Crystal record: Nb2Ti3Ir (R-3m)

This crystal was derived from Zr2Ti3Ir (R-3m; itself a constructed crystal) by replacing Zr by Nb.

r2SCAN: meta-GGA DFT (our DFT code), gave the structure
HSE06: hybrid DFT (our DFT code), relaxed for itself
PBEsol: plane-wave DFT (our DFT code), relaxed for itself
SevenNet-0: machine-learned potential, relaxed for itself

Computing times, on virtual CPUs of a shared AMD EPYC server
Method | k-points | One run
r2SCAN (our DFT code) | 8×8×8 | 32 s on 1 CPU
PBEsol (our DFT code) | 8×8×8 | 23 s on 1 CPU
SCAN+rVV10 (VASP) | 8×8×8 | not given
revTPSS (VASP) | 8×8×8 | not given
HSE06 (our DFT code) | 7×7×7 | 44 s on 4 CPUs
HISS (our DFT code) | 7×7×7 | 40 s on 4 CPUs
SevenNet-0 | n/a | under 1 s on 1 CPU
One run is the wall time to compute the 6-atom cell from scratch, at fixed geometry with those k-points, plus any analysis of its bands, orbitals and charges, which differs between methods.

HSE06 tends to make a metal's bands too wide and its moments too large, so a GGA is often nearer to measurement. The density of states is a broadened average over interpolated bands, and can be 20% or more from the value at the Fermi level itself.

The crystal is trigonal (R-3m). Its primitive cell in JSON:
{"lattice_angstrom": [[2.6756, 1.5448, 4.0822], [-2.6756, 1.5448, 4.0822], [0.0, -3.0895, 4.0822]], "species": ["Ti", "Ti", "Ti", "Nb", "Nb", "Ir"], "fractional": [[0.0, 0.0, 0.5], [0.5, 0.0, 0.0], [0.0, 0.5, 0.0], [0.3763, 0.3763, 0.3763], [0.6237, 0.6237, 0.6237], [0.0, 0.0, 0.0]]}

Property | r2SCAN | HSE06 | PBEsol | SevenNet-0
Formation energy (eV/atom) | −0.383 | −0.417 | −0.335 | −0.301
Volume per atom (Å³) | 16.87 | 16.77 | 16.41 | 17.42
Bulk modulus (GPa) | n/a | 183 | 180 | 156
Density of states at E_F (states/eV per atom) | 0.93 | 0.68 | 0.97 | n/a
Shear modulus (GPa) | n/a | 92 | 72 | 33
Debye temperature from elasticity (K) | n/a | 423 | 375 | 259
Highest phonon at Γ (cm⁻¹) | 417 | 438 | 419 | 287

It has no band gap in r2SCAN, and the states at the Fermi level are mainly Ti d and Nb d. It has none in HSE06 or HISS either.

At 0 K, r2SCAN finds no imaginary vibration at the zone centre, though SevenNet-0 finds a vibration that is very soft or unstable.